Relaxed point defects in Nb12WO33 (C2)

Each is one defect in a periodic cell, named by the atoms that it adds and removes. Nearby atoms may have rearranged, and its site needn't be the most stable one. Unless it was free, the lattice is the bulk crystal's, which may come from another functional.

O in place of one W atom (Nb36O100W2, charge -2, atomic moments summing to 1.7 μB), loosely relaxed in r2SCAN:
138
Lattice="0 11.466 0 -11.2161 5.733 -0.0148 1.3762 5.733 14.8926" pbc="T T T"
W -11.11 14.537 0.015
O -3.436 5.76 0.133
O -3.284 9.59 0.111
O -3.554 1.914 0.169
O -9.726 13.443 0.248
O -9.518 16.284 0.174
O -9.583 9.442 0.381
O -0.242 0.866 0.576
Nb -3.414 3.819 0.692
Nb -3.292 7.646 0.683
Nb -3.382 11.48 0.687
O -5.239 3.868 1.177
O -5.152 7.676 1.195
O -5.169 11.401 1.229
O -0.188 5.416 1.263
O -0.59 1.855 1.442
O -7.203 5.7 1.537
O -7.171 9.519 1.537
O -0.366 9.654 1.532
O -7.172 13.335 1.496
Nb -6.918 7.595 1.989
Nb -6.969 11.423 2.023
Nb -6.976 15.257 2.016
O -2.6 7.64 2.337
O -2.592 11.483 2.333
O -2.659 3.823 2.35
O -8.955 7.583 2.475
O -8.943 11.462 2.505
O -8.925 15.223 2.632
Nb -10.659 11.455 3.127
O 0.056 7.62 3.306
O 0.065 3.785 3.362
Nb -10.539 7.637 3.371
O 0.095 11.475 3.433
Nb -10.599 15.302 3.375
O -6.434 7.589 3.725
O -6.422 11.464 3.73
O -6.337 15.229 3.705
O -1.526 5.72 3.965
O -1.543 9.552 4.047
O -1.549 13.377 4.044
Nb -2 3.815 4.302
Nb -2.024 11.456 4.304
Nb -1.94 7.627 4.414
O -3.748 7.612 4.868
O -3.771 11.433 4.868
O -3.742 15.296 4.903
O -10.056 11.46 5.02
O -9.959 7.676 5.119
O -10.118 15.255 5.173
O -5.691 9.509 5.412
O -5.686 5.688 5.456
O -5.621 13.324 5.478
Nb -5.568 7.535 5.636
Nb -5.618 11.346 5.697
Nb -5.594 15.175 5.656
O -1.177 3.881 6.008
O -1.187 11.493 6.006
O -1.182 7.639 6.062
O -7.534 15.269 6.208
O -7.481 7.648 6.337
O -7.535 11.495 6.258
Nb -9.304 11.497 6.766
Nb -9.211 15.324 6.946
Nb -9.18 19.144 6.999
O -9.711 9.589 7.094
O -9.738 13.408 7.14
O -9.717 17.231 7.101
O -4.945 7.641 7.446
O -4.982 11.374 7.477
O -4.985 15.281 7.466
O -0.118 5.762 7.733
O -0.151 13.418 7.689
O -0.115 9.604 7.79
Nb -0.654 3.852 7.888
Nb -0.683 11.493 7.888
Nb -0.533 7.676 8.142
O -2.355 7.684 8.544
O -2.405 11.443 8.499
O -2.356 15.325 8.574
O -8.636 11.525 8.771
O -8.557 15.341 8.782
O -8.658 19.154 8.861
Nb -4.204 7.56 9.206
Nb -4.263 15.203 9.243
Nb -4.28 11.367 9.289
O -4.156 13.36 9.399
O -4.181 17.187 9.435
O -4.196 9.531 9.517
O 0.1 11.652 9.7
O 0.234 15.336 9.664
O 0.143 7.692 9.835
O -6.084 7.688 10.034
O -6.104 11.535 10.048
O -6.092 15.323 10.034
Nb -7.921 11.556 10.458
Nb -7.863 15.377 10.547
Nb -7.821 19.195 10.594
O -8.313 9.629 10.836
O -8.302 17.274 10.842
O -8.324 13.47 10.858
O -3.408 7.615 11.155
O -3.404 11.514 11.152
O -3.533 15.293 11.203
O -9.985 15.4 11.215
O -9.916 11.572 11.492
Nb 0.682 11.554 11.47
Nb 0.716 15.379 11.47
O -9.938 19.179 11.496
Nb 0.878 7.766 11.837
O -0.957 15.337 12.211
O -0.913 11.465 12.344
O -0.887 7.654 12.389
O -7.306 11.574 12.534
O -7.185 15.322 12.546
O -7.263 19.135 12.568
Nb -2.821 7.657 12.856
Nb -2.936 11.486 12.907
Nb -2.875 15.296 12.887
O -9.704 21.125 13.341
O -2.707 9.555 13.358
O -2.598 13.398 13.37
O -9.633 14.12 13.43
O -9.534 16.99 13.38
O -2.564 17.197 13.401
O -4.687 11.433 13.635
O -4.643 18.998 13.632
O -4.6 15.261 13.789
Nb -6.577 11.44 14.172
Nb -6.457 15.238 14.212
Nb -6.418 19.042 14.196
O -0.3 9.527 14.599
O -6.447 13.304 14.749
O 0.064 13.457 14.728
W -9.793 15.802 14.658
O -6.25 20.959 14.724
O -6.426 17.157 14.752
O 0.102 17.532 14.787

O in place of one W atom (Nb36O100W2, charge -4), loosely relaxed in r2SCAN:
138
Lattice="0 11.466 0 -11.2161 5.733 -0.0148 1.3762 5.733 14.8926" pbc="T T T"
W -11.206 10.536 -0.014
O -1.353 11.157 0.009
W -11.078 14.985 0.03
O -3.298 5.775 0.106
O -3.499 9.594 0.147
O -0.676 0.976 0.158
O -3.405 1.906 0.158
O -9.79 5.098 0.193
O -9.77 13.786 0.187
O -9.774 9.542 0.33
Nb -3.366 3.819 0.648
Nb -3.166 7.679 0.648
Nb -3.367 11.473 0.713
O -5.138 3.885 1.222
O -5.105 7.643 1.167
O -5.223 11.472 1.163
O -0.292 5.838 1.404
O -0.395 1.368 1.501
O -7.215 5.715 1.502
O -7.193 9.543 1.482
O -7.196 13.371 1.509
O -0.365 9.618 1.777
Nb -6.84 7.625 1.924
Nb -6.972 11.45 2.004
Nb -6.963 15.268 1.983
O -2.565 3.818 2.287
O -2.562 7.667 2.337
O -2.697 11.467 2.405
O -8.919 7.617 2.457
O -8.943 11.482 2.534
O -8.881 15.298 2.64
Nb -10.615 7.589 3.091
O 0.078 3.786 3.248
Nb -10.579 11.46 3.383
Nb -10.547 15.296 3.427
O 0.101 7.621 3.488
O -6.387 7.634 3.673
O -6.389 11.43 3.705
O 0.157 11.439 3.682
O -6.338 15.237 3.682
O -1.515 5.701 3.985
O -1.549 13.361 4.009
O -1.549 9.547 4.157
Nb -1.978 3.789 4.271
Nb -1.939 7.616 4.426
Nb -1.997 11.446 4.362
O -3.757 7.598 4.842
O -3.735 15.27 4.836
O -3.769 11.457 4.896
O -9.982 7.701 5
O -10.028 11.4 5.137
O -10.042 15.145 5.244
O -5.688 5.682 5.397
O -5.658 13.336 5.448
O -5.665 9.512 5.456
Nb -5.586 7.537 5.62
Nb -5.584 15.188 5.627
Nb -5.592 11.362 5.693
O -1.155 3.831 5.971
O -1.211 7.569 6.086
O -1.29 11.529 6.094
O -7.518 11.493 6.242
O -7.496 7.632 6.251
O -7.478 15.283 6.311
Nb -9.272 7.666 6.742
Nb -9.195 11.48 7
Nb -9.197 15.306 6.971
O -9.737 17.209 7.049
O -9.707 9.562 7.1
O -9.706 13.374 7.192
O -4.936 7.57 7.423
O -4.917 15.289 7.423
O -4.969 11.435 7.482
O -0.143 9.586 7.732
O -0.123 13.386 7.665
O -0.113 5.731 7.77
Nb -0.65 3.837 7.873
Nb -0.626 11.482 7.944
Nb -0.557 7.665 8.136
O -2.369 15.294 8.526
O -2.369 7.659 8.566
O -2.355 11.481 8.597
O -8.616 19.079 8.745
O -8.556 11.449 8.795
O -8.679 15.354 8.854
Nb -4.242 7.541 9.216
Nb -4.267 15.205 9.224
Nb -4.221 11.368 9.289
O -4.189 9.522 9.424
O -4.189 13.362 9.416
O -4.142 17.166 9.469
O 0.183 15.219 9.627
O 0.168 11.528 9.718
O 0.167 7.728 9.788
O -6.085 7.652 9.998
O -6.112 15.34 9.992
O -6.076 11.49 10.06
Nb -7.893 19.142 10.435
Nb -7.837 11.498 10.59
Nb -7.873 15.351 10.567
O -8.322 9.582 10.741
O -8.269 13.413 10.77
O -8.295 17.243 10.858
O -3.414 7.669 11.151
O -3.483 11.47 11.193
O -3.519 15.263 11.186
O -9.969 11.503 11.285
O -9.94 15.372 11.448
Nb 0.697 15.351 11.44
O -9.948 19.147 11.399
Nb 0.68 11.526 11.541
Nb 0.899 7.684 11.863
O -0.965 15.342 12.235
O -0.944 11.497 12.326
O -0.89 7.638 12.468
O -7.292 11.419 12.546
O -7.228 19.168 12.514
O -7.257 15.309 12.553
Nb -2.821 7.655 12.854
Nb -2.888 15.302 12.88
Nb -3.059 11.5 12.974
O -9.564 21.124 13.16
O -9.293 13.433 13.274
O -2.685 9.57 13.413
O -2.621 13.412 13.375
O -2.63 17.198 13.378
O -9.552 17.281 13.443
O -4.739 11.52 13.698
O -4.696 15.292 13.699
O -4.634 19.014 13.656
Nb -6.453 19.107 14.143
Nb -6.498 15.257 14.211
Nb -6.804 11.415 14.321
O -0.052 9.526 14.626
O -6.197 9.533 14.704
O 0.039 13.866 14.73
O -6.542 17.201 14.74
O -6.512 13.341 14.759

O in place of one W atom (Nb36O100W2, charge -6), loosely relaxed in r2SCAN:
138
Lattice="0 11.466 0 -11.2161 5.733 -0.0148 1.3762 5.733 14.8926" pbc="T T T"
W -0.028 9.321 0.001
W -0.017 4.239 0.133
O -3.409 5.738 0.125
O -3.38 1.842 0.15
O -3.603 9.506 0.202
O -9.854 13.802 0.177
O -9.854 16.557 0.235
O -9.456 9.707 0.439
Nb -3.033 11.389 0.59
Nb -3.349 3.768 0.664
Nb -3.189 7.627 0.658
O -5.186 3.837 1.192
O -5.119 7.526 1.218
O -5.067 11.483 1.222
O -0.173 2.591 1.346
O -0.285 5.437 1.453
O -7.265 5.7 1.505
O -7.051 9.52 1.5
O -7.206 13.374 1.537
O -0.412 9.475 1.791
Nb -6.758 11.45 1.922
Nb -6.846 7.607 1.953
Nb -6.936 15.263 1.973
O -2.609 3.833 2.33
O -2.542 7.643 2.341
O -2.527 11.467 2.339
O -8.904 7.66 2.477
O -8.888 11.482 2.543
O -8.889 15.292 2.65
Nb -10.648 7.736 2.974
Nb -10.521 11.516 3.29
O 0.126 11.55 3.353
Nb -10.552 15.36 3.384
O 0.128 7.651 3.488
O 0.157 3.882 3.594
O -6.39 7.597 3.71
O -6.358 11.453 3.712
O -6.335 15.276 3.697
O -1.537 5.754 4.039
O -1.51 13.427 3.968
O -1.534 9.596 4.161
Nb -1.945 3.863 4.312
Nb -1.929 7.675 4.441
Nb -1.938 11.521 4.378
O -3.742 7.631 4.864
O -3.724 11.537 4.881
O -3.734 15.281 4.859
O -9.974 7.671 5.011
O -9.966 11.531 5.141
O -10.115 15.302 5.229
O -5.614 9.523 5.423
O -5.664 5.699 5.469
O -5.684 13.347 5.471
Nb -5.571 11.376 5.639
Nb -5.565 15.201 5.62
Nb -5.593 7.559 5.653
O -1.238 3.825 6.056
O -1.213 7.619 6.123
O -1.174 11.535 6.06
O -7.485 7.669 6.289
O -7.473 11.444 6.318
O -7.504 15.288 6.266
Nb -9.299 19.123 6.713
Nb -9.215 11.475 6.91
Nb -9.207 15.3 6.951
O -9.703 9.573 7.101
O -9.709 17.205 7.127
O -9.728 13.394 7.169
O -4.93 15.261 7.44
O -4.917 7.615 7.45
O -4.936 11.42 7.458
O -0.122 13.386 7.663
O -0.117 5.728 7.794
O -0.126 9.576 7.813
Nb -0.647 3.833 7.937
Nb -0.589 11.488 8.059
Nb -0.559 7.66 8.163
O -2.354 7.647 8.609
O -2.365 11.453 8.551
O -2.353 15.294 8.609
O -8.612 11.549 8.818
O -8.607 15.28 8.827
O -8.633 19.059 8.774
Nb -4.26 7.547 9.266
Nb -4.249 11.371 9.276
Nb -4.294 15.194 9.253
O -4.182 9.514 9.449
O -4.136 13.342 9.408
O -4.16 17.152 9.427
O 0.242 15.131 9.644
O 0.123 11.559 9.799
O 0.152 7.64 9.86
O -6.102 7.615 10.022
O -6.104 11.505 10.037
O -6.123 15.257 10.003
Nb -7.926 19.099 10.452
Nb -7.89 11.48 10.553
Nb -7.91 15.295 10.577
O -8.314 9.56 10.708
O -8.319 13.391 10.939
O -8.298 17.186 10.871
O -3.466 7.596 11.188
O -3.49 11.447 11.188
O -3.541 15.256 11.202
O -10.032 11.465 11.301
O -10.003 15.339 11.29
Nb 0.703 15.321 11.482
O -9.934 19.072 11.477
Nb 0.705 11.47 11.721
Nb 0.777 7.683 11.872
O -0.961 15.282 12.237
O -0.953 7.725 12.391
O -0.967 11.453 12.366
O -7.169 15.326 12.534
O -7.286 19.103 12.543
O -7.322 11.377 12.553
Nb -2.9 15.257 12.907
Nb -3.014 7.606 12.953
Nb -3.107 11.447 12.99
O -9.455 21.032 13.108
O -2.803 9.528 13.416
O -2.643 13.367 13.366
O -2.579 17.163 13.368
O -9.423 14.18 13.468
O -9.66 12.736 13.574
O -9.645 16.839 13.562
O -4.796 11.509 13.681
O -4.636 15.307 13.742
O -4.731 19.023 13.676
Nb -6.475 15.232 14.212
Nb -6.681 19.091 14.242
Nb -6.868 11.377 14.329
O -0.343 9.545 14.479
O -6.52 13.319 14.73
O -0.01 13.797 14.675
O -0.006 16.554 14.742
O -6.245 20.98 14.703
O -6.395 17.221 14.755

O in place of one W atom (Nb36O100W2, charge -1, atomic moments summing to 0.8 μB), loosely relaxed in r2SCAN:
138
Lattice="0 11.466 0 -11.2161 5.733 -0.0148 1.3762 5.733 14.8926" pbc="T T T"
O -3.419 5.716 0.115
O -3.293 9.56 0.108
O -3.484 1.876 0.156
O -9.753 13.407 0.249
O -0.398 1.044 0.264
O -9.676 5.602 0.36
O -9.629 9.462 0.369
Nb -3.413 3.792 0.663
Nb -3.352 7.62 0.67
Nb -3.476 11.435 0.698
O -5.213 3.796 1.179
O -5.146 7.681 1.242
O -5.231 11.405 1.204
O -0.202 5.577 1.302
O -0.719 1.618 1.366
O -0.353 9.612 1.442
O -7.151 5.711 1.546
O -7.166 9.539 1.528
O -7.179 13.338 1.506
Nb -6.962 7.624 2.007
Nb -6.974 15.261 2.018
Nb -7.037 11.436 2.074
O -2.656 3.835 2.335
O -2.552 7.622 2.301
O -2.64 11.421 2.326
O -8.961 7.626 2.468
O -8.954 11.453 2.543
O -8.932 15.247 2.543
O 0.068 3.787 3.314
O 0.077 7.645 3.347
Nb -10.52 7.647 3.434
Nb -10.607 11.465 3.376
O 0.092 11.49 3.37
Nb -10.579 15.309 3.354
O -6.468 7.635 3.744
O -6.403 11.458 3.748
O -6.36 15.218 3.711
O -1.525 5.727 3.988
O -1.53 9.564 4.017
O -1.518 13.38 3.969
Nb -2.01 3.816 4.262
Nb -1.98 7.653 4.318
Nb -2.011 11.47 4.29
O -3.752 7.64 4.829
O -3.742 11.473 4.886
O -3.728 15.264 4.905
O -9.923 7.674 5.137
O -10.033 11.451 5.121
O -10.052 15.316 5.129
O -5.636 5.69 5.387
O -5.631 9.507 5.444
O -5.619 13.332 5.501
Nb -5.587 7.53 5.629
Nb -5.579 11.348 5.724
Nb -5.594 15.178 5.659
O -1.142 3.844 5.968
O -1.186 7.66 6.011
O -1.152 11.515 5.979
O -7.517 15.299 6.217
O -7.501 11.475 6.307
O -7.464 7.64 6.367
Nb -9.18 11.495 7.035
Nb -9.19 15.318 6.962
O -9.695 9.583 7.128
O -9.726 13.411 7.104
O -9.696 17.228 7.126
Nb -9.152 19.14 7.075
O -4.933 7.56 7.444
O -4.957 11.378 7.488
O -5.01 15.334 7.473
O -0.131 5.764 7.725
O -0.112 9.591 7.745
O -0.125 13.419 7.691
Nb -0.66 3.847 7.843
Nb -0.622 7.672 7.942
Nb -0.649 11.494 7.881
O -2.369 7.665 8.5
O -2.383 11.427 8.476
O -2.373 15.315 8.49
O -8.523 15.298 8.788
O -8.655 11.539 8.868
O -8.637 19.153 8.896
Nb -4.234 7.523 9.21
Nb -4.257 15.185 9.23
Nb -4.207 11.341 9.308
O -4.161 13.347 9.346
O -4.192 9.498 9.472
O -4.155 17.165 9.496
O 0.113 7.692 9.743
O 0.117 11.635 9.677
O 0.167 15.343 9.693
O -6.088 11.518 10.024
O -6.07 7.673 10.064
O -6.06 15.295 10.091
Nb -7.84 15.361 10.573
Nb -7.806 11.539 10.654
Nb -7.8 19.171 10.66
O -8.31 9.617 10.84
O -8.258 17.257 10.841
O -8.33 13.445 10.892
O -3.348 7.627 11.135
O -3.413 15.221 11.146
O -3.446 11.489 11.15
O -9.972 15.396 11.184
Nb 0.751 7.723 11.546
Nb 0.665 11.535 11.484
O -9.942 11.554 11.502
Nb 0.733 15.354 11.458
O -9.927 19.169 11.492
O -0.928 11.45 12.307
O -0.893 15.315 12.3
O -0.857 7.654 12.405
O -7.301 11.511 12.555
O -7.268 15.268 12.582
O -7.267 19.153 12.593
Nb -2.854 7.628 12.864
Nb -2.843 15.264 12.857
Nb -3.026 11.457 12.953
O -2.658 9.521 13.382
O -2.637 13.387 13.393
O -9.696 14.15 13.381
O -9.545 17.08 13.365
O -2.552 17.182 13.386
O -9.596 21.101 13.415
O -4.648 19.002 13.62
O -4.674 11.44 13.685
O -4.612 15.357 13.679
Nb -6.427 15.242 14.214
Nb -6.428 19.073 14.239
Nb -6.77 11.433 14.361
O -0.045 13.342 14.599
O 0.06 17.488 14.631
O -0.148 9.4 14.713
O -6.335 20.965 14.749
O -6.329 13.362 14.75
W -9.777 15.999 14.763
O -6.447 17.173 14.762
W 1.374 14.38 14.883

O in place of one W atom (Nb36O100W2, charge -3, atomic moments summing to 0.9 μB), loosely relaxed in r2SCAN:
138
Lattice="0 11.466 0 -11.2161 5.733 -0.0148 1.3762 5.733 14.8926" pbc="T T T"
W -11.007 14.716 0.028
O -3.39 5.771 0.1
O -3.316 9.598 0.117
O -9.698 16.374 0.115
O -3.595 1.925 0.182
O -9.689 13.558 0.259
O -9.609 9.441 0.389
O -0.281 0.911 0.594
Nb -3.161 7.651 0.634
Nb -3.399 3.817 0.677
Nb -3.399 11.483 0.694
O -5.107 7.648 1.162
O -5.185 11.389 1.227
O -5.185 3.955 1.285
O -0.192 5.469 1.27
O -0.652 1.861 1.483
O -7.26 5.666 1.504
O -7.169 9.493 1.528
O -7.131 13.319 1.484
O -0.4 9.684 1.594
Nb -6.837 7.564 1.912
Nb -6.99 11.391 2.026
Nb -6.966 15.224 2.002
O -2.601 3.832 2.32
O -2.588 7.638 2.331
O -2.611 11.486 2.343
O -8.935 7.578 2.482
O -8.943 11.481 2.506
O -8.94 15.22 2.573
O 0.063 7.63 3.345
Nb -10.607 11.458 3.288
O 0.077 3.793 3.356
Nb -10.514 7.64 3.356
Nb -10.592 15.302 3.359
O 0.105 11.484 3.456
O -6.4 7.562 3.677
O -6.428 11.433 3.731
O -6.412 15.202 3.723
O -1.516 5.722 3.969
O -1.553 13.383 4.047
O -1.539 9.557 4.066
Nb -2.004 3.813 4.275
Nb -2.006 11.462 4.313
Nb -1.934 7.632 4.411
O -3.76 15.29 4.84
O -3.747 7.605 4.861
O -3.762 11.428 4.872
O -9.962 7.688 5.12
O -10.023 11.466 5.07
O -10.072 15.269 5.165
O -5.692 5.671 5.433
O -5.697 9.5 5.413
O -5.622 13.313 5.464
Nb -5.582 7.524 5.587
Nb -5.591 15.165 5.65
Nb -5.589 11.339 5.701
O -1.203 3.884 5.999
O -1.195 11.502 6.017
O -1.185 7.633 6.058
O -7.485 7.632 6.304
O -7.516 11.493 6.283
O -7.51 15.259 6.263
Nb -9.227 11.494 6.935
Nb -9.214 15.319 6.939
Nb -9.178 19.139 6.987
O -9.706 9.588 7.087
O -9.74 13.407 7.138
O -9.718 17.228 7.103
O -4.961 7.615 7.421
O -4.942 15.279 7.443
O -4.975 11.382 7.479
O -0.126 5.763 7.734
O -0.147 13.417 7.68
O -0.117 9.599 7.765
Nb -0.664 3.854 7.869
Nb -0.657 11.494 7.907
Nb -0.541 7.676 8.141
O -2.37 7.695 8.519
O -2.398 11.441 8.506
O -2.354 15.322 8.586
O -8.644 11.532 8.815
O -8.592 15.323 8.798
O -8.634 19.139 8.839
Nb -4.222 7.56 9.172
Nb -4.267 15.211 9.247
Nb -4.237 11.37 9.303
O -4.164 13.365 9.393
O -4.181 17.19 9.436
O -4.231 9.528 9.488
O 0.249 15.333 9.62
O 0.104 11.617 9.694
O 0.129 7.697 9.829
O -6.084 7.673 10.038
O -6.107 11.549 10.026
O -6.107 15.324 10.002
Nb -7.877 15.375 10.546
Nb -7.866 11.547 10.566
Nb -7.826 19.182 10.595
O -8.314 9.62 10.791
O -8.287 17.265 10.844
O -8.312 13.454 10.882
O -3.378 7.647 11.12
O -3.455 11.502 11.166
O -3.562 15.297 11.209
O -9.983 15.397 11.228
Nb 0.692 15.379 11.44
O -9.961 19.164 11.431
Nb 0.66 11.546 11.503
O -9.935 11.567 11.493
Nb 0.882 7.765 11.864
O -0.975 15.333 12.178
O -0.942 11.46 12.323
O -0.892 7.672 12.402
O -7.289 11.474 12.537
O -7.188 15.306 12.543
O -7.276 19.149 12.565
Nb -2.823 7.661 12.832
Nb -2.898 15.305 12.897
Nb -3.041 11.501 12.96
O -9.657 21.053 13.234
O -2.766 9.55 13.389
O -2.585 13.415 13.363
O -9.624 14.098 13.432
O -9.546 17.029 13.387
O -2.525 17.198 13.395
O -4.641 18.852 13.551
O -4.724 11.503 13.669
O -4.619 15.274 13.79
Nb -6.484 15.202 14.22
Nb -6.388 19.03 14.176
Nb -6.753 11.335 14.297
O -0.279 9.514 14.593
O -6.474 13.276 14.748
W -9.802 15.876 14.714
O -6.102 20.907 14.665
O 0.121 13.607 14.756
O -6.464 17.14 14.763
O 0.074 17.536 14.802

O in place of one W atom (Nb36O100W2, charge -5, atomic moments summing to 0.9 μB), loosely relaxed in r2SCAN:
138
Lattice="0 11.466 0 -11.2161 5.733 -0.0148 1.3762 5.733 14.8926" pbc="T T T"
O -3.377 1.847 0.129
O -3.394 5.737 0.117
W -0.027 4.304 0.216
O -3.617 9.514 0.194
O -9.871 13.825 0.163
O -9.845 16.588 0.228
O -9.486 9.677 0.424
Nb -3.212 7.634 0.647
Nb -3.05 11.401 0.602
Nb -3.355 3.778 0.656
O -5.183 3.811 1.182
O -5.12 7.519 1.216
O -5.081 11.5 1.209
O -0.179 2.612 1.362
O -0.295 5.519 1.476
O -7.255 5.692 1.509
O -7.058 9.522 1.486
O -7.228 13.368 1.534
O -0.405 9.52 1.783
Nb -6.763 11.451 1.927
Nb -6.847 7.609 1.962
Nb -6.928 15.252 1.984
O -2.607 3.855 2.321
O -2.542 7.656 2.331
O -2.536 11.475 2.342
O -8.904 7.656 2.481
O -8.882 11.481 2.571
O -8.878 15.291 2.657
Nb -10.643 7.738 2.987
Nb -10.491 11.528 3.378
O 0.122 11.56 3.367
Nb -10.541 15.359 3.393
O 0.13 7.67 3.482
O 0.164 3.896 3.599
O -6.392 7.605 3.714
O -6.344 11.451 3.712
O -6.312 15.263 3.696
O -1.531 5.767 4.028
O -1.509 13.441 3.965
O -1.538 9.599 4.156
Nb -1.946 3.872 4.31
Nb -1.957 7.688 4.388
Nb -1.922 11.533 4.392
O -3.742 7.632 4.859
O -3.717 11.553 4.886
O -3.726 15.278 4.871
O -9.974 7.678 5.019
O -9.962 11.563 5.186
O -10.116 15.33 5.237
O -5.602 9.519 5.42
O -5.655 5.701 5.46
O -5.693 13.347 5.489
Nb -5.553 11.37 5.625
Nb -5.561 15.198 5.63
Nb -5.604 7.554 5.671
O -1.225 3.847 6.049
O -1.2 7.613 6.089
O -1.176 11.544 6.068
O -7.484 7.666 6.298
O -7.459 11.43 6.319
O -7.501 15.303 6.259
Nb -9.303 19.126 6.716
Nb -9.2 15.301 6.95
Nb -9.172 11.476 6.972
O -9.69 9.579 7.112
O -9.709 17.209 7.143
O -9.712 13.401 7.166
O -4.918 7.611 7.456
O -4.931 11.407 7.457
O -4.944 15.266 7.453
O -0.116 13.392 7.657
O -0.113 5.736 7.801
O -0.128 9.578 7.79
Nb -0.646 3.839 7.926
Nb -0.613 7.667 8.036
Nb -0.557 11.495 8.083
O -2.368 7.654 8.571
O -2.348 11.45 8.556
O -2.351 15.283 8.601
O -8.58 11.571 8.836
O -8.592 15.282 8.832
O -8.628 19.044 8.782
Nb -4.22 11.36 9.249
Nb -4.273 7.538 9.28
Nb -4.286 15.185 9.255
O -4.148 13.335 9.404
O -4.148 17.148 9.426
O -4.19 9.507 9.457
O 0.253 15.124 9.629
O 0.121 7.669 9.795
O 0.145 11.549 9.809
O -6.1 7.589 10.033
O -6.107 15.254 10.048
O -6.078 11.495 10.063
Nb -7.925 19.08 10.454
Nb -7.844 11.461 10.586
Nb -7.898 15.282 10.575
O -8.293 9.551 10.717
O -8.336 13.378 10.946
O -8.291 17.169 10.901
O -3.446 7.601 11.18
O -10.027 11.448 11.243
O -3.465 11.447 11.175
O -3.519 15.254 11.189
O -10.011 15.314 11.289
Nb 0.704 15.287 11.463
O -9.924 19.061 11.49
Nb 0.704 7.629 11.651
Nb 0.728 11.449 11.755
O -0.955 15.268 12.225
O -0.942 7.656 12.366
O -0.951 11.451 12.369
O -7.364 11.438 12.583
O -7.265 15.26 12.581
O -7.294 19.106 12.551
Nb -2.89 15.261 12.893
Nb -3.036 7.605 12.96
Nb -3.102 11.449 12.972
O -9.468 21.084 13.106
O -2.775 9.525 13.41
O -2.626 13.367 13.371
O -9.561 14.022 13.45
O -2.585 17.159 13.364
O -9.745 12.723 13.633
O -9.646 16.836 13.585
O -4.788 11.509 13.664
O -4.652 15.289 13.692
O -4.743 19.014 13.665
Nb -6.465 15.23 14.218
Nb -6.7 19.09 14.249
Nb -6.836 11.376 14.353
O -0.3 9.526 14.486
O -0.011 13.818 14.677
O -0.013 16.585 14.736
O -6.236 20.974 14.705
O -6.515 13.316 14.756
O -6.415 17.214 14.754
W 1.33 15.074 14.89

O in place of one W atom (Nb36O100W2, charge +1, atomic moments summing to 0.8 μB), loosely relaxed in r2SCAN:
138
Lattice="0 11.466 0 -11.2161 5.733 -0.0148 1.3762 5.733 14.8926" pbc="T T T"
W -0.023 8.662 0.025
O -3.426 5.718 0.118
O -3.298 9.56 0.115
O -0.414 1.131 0.223
O -3.461 1.879 0.169
O -9.764 9.374 0.196
O -9.66 5.561 0.349
O -9.754 13.449 0.276
Nb -3.427 3.795 0.676
Nb -3.402 7.619 0.653
Nb -3.498 11.429 0.712
O -5.218 3.841 1.227
O -5.252 11.397 1.195
O -5.174 7.668 1.255
O -0.714 1.593 1.372
O -0.162 5.654 1.351
O -7.229 5.717 1.528
O -7.231 9.533 1.526
O -0.387 9.627 1.473
O -7.192 13.339 1.523
Nb -7.01 7.628 2.028
Nb -7.006 15.255 2.032
Nb -7.054 11.426 2.083
O -2.628 3.825 2.325
O -2.559 7.63 2.293
O -2.661 11.408 2.341
O -9 7.623 2.458
O -8.975 15.293 2.484
O -8.951 11.459 2.588
O 0.068 3.801 3.333
O 0.083 7.653 3.37
Nb -10.613 11.477 3.399
O 0.083 11.497 3.398
Nb -10.577 15.313 3.391
Nb -10.533 7.66 3.478
O -6.49 7.648 3.748
O -6.386 11.411 3.743
O -6.46 15.216 3.743
O -1.538 5.728 4.003
O -1.511 13.381 3.971
O -1.527 9.567 4.059
Nb -2.035 7.659 4.236
Nb -2.025 3.82 4.254
Nb -2.013 11.481 4.299
O -3.762 7.638 4.813
O -3.751 15.244 4.836
O -3.744 11.494 4.887
O -10.05 11.44 5.15
O -9.962 15.314 5.13
O -9.925 7.685 5.17
O -5.633 5.673 5.352
O -5.592 9.492 5.48
O -5.661 13.323 5.467
Nb -5.607 7.5 5.65
Nb -5.575 11.333 5.706
Nb -5.597 15.159 5.657
O -1.177 3.8 5.997
O -1.195 7.625 5.983
O -1.181 11.534 6.019
O -7.499 11.442 6.284
O -7.458 7.626 6.376
O -7.457 15.309 6.387
Nb -9.175 11.48 7.001
Nb -9.176 15.309 7.018
O -9.7 9.566 7.136
O -9.703 13.393 7.105
O -9.703 17.223 7.126
Nb -9.14 19.121 7.107
O -4.91 7.496 7.435
O -4.845 15.294 7.408
O -4.96 11.435 7.49
O -0.108 5.754 7.739
O -0.128 9.575 7.668
Nb -0.616 3.839 7.829
Nb -0.648 7.663 7.809
O -0.09 13.388 7.801
Nb -0.625 11.474 7.884
O -2.343 7.645 8.523
O -2.332 11.441 8.559
O -2.295 15.298 8.578
O -8.617 11.496 8.855
O -8.712 15.317 8.89
O -8.628 19.149 8.916
Nb -4.2 7.495 9.204
Nb -4.174 15.164 9.192
Nb -4.194 11.329 9.266
O -4.214 9.489 9.403
O -4.16 13.334 9.402
O -4.14 17.142 9.508
O 0.137 7.765 9.694
O 0.216 11.381 9.734
O 0.212 15.373 9.705
O -6.074 15.298 9.904
O -6.05 7.638 10.059
O -6.047 11.498 10.108
Nb -7.797 11.519 10.584
Nb -7.757 15.337 10.56
Nb -7.757 19.146 10.668
O -8.313 13.428 10.83
O -8.283 17.233 10.846
O -8.279 9.603 10.868
O -3.405 7.657 11.151
O -3.429 11.429 11.159
O -3.502 15.224 11.188
Nb 0.681 7.587 11.435
O -9.897 11.518 11.512
Nb 0.68 11.632 11.519
O -9.904 15.334 11.53
Nb 0.722 15.352 11.466
O -9.932 19.19 11.469
O -0.902 7.523 12.348
O -0.935 11.551 12.322
O -0.924 15.304 12.276
O -7.119 15.304 12.505
O -7.361 11.531 12.617
O -7.28 19.131 12.607
O -9.719 14.635 12.799
Nb -2.87 7.624 12.863
Nb -2.961 11.446 12.912
Nb -2.862 15.273 12.864
O -2.62 9.521 13.376
O -2.663 13.378 13.407
O -9.561 17.213 13.372
O -2.584 17.18 13.399
O -9.64 21.129 13.449
O -4.663 11.424 13.685
O -4.655 18.994 13.665
O -4.6 15.349 13.772
Nb -6.548 11.446 14.249
Nb -6.423 15.261 14.202
Nb -6.443 19.068 14.251
O -0.06 13.349 14.632
O 0.077 17.555 14.576
O -0.129 9.469 14.729
O -6.338 13.36 14.729
O -6.319 20.975 14.733
W -9.82 16.124 14.776
O -6.515 17.164 14.785
